Relaxed crystal structures

Mg2Cd2TeSe3 (C2), relaxed in r2SCAN:
{"group": "C2", "cell": {"a": 13.732, "b": 6.154, "c": 6.157, "beta": 116.43}, "sites": [["Mg", "4c", 0.1318, 0, 0.3969], ["Cd", "4c", 0.128, 0.4756, 0.869], ["Te", "2a", 0, 0.7493, 0], ["Se", "2b", 0, 0.2247, 0.5], ["Se", "4c", 0.25, 0.2364, 0.2597]]}
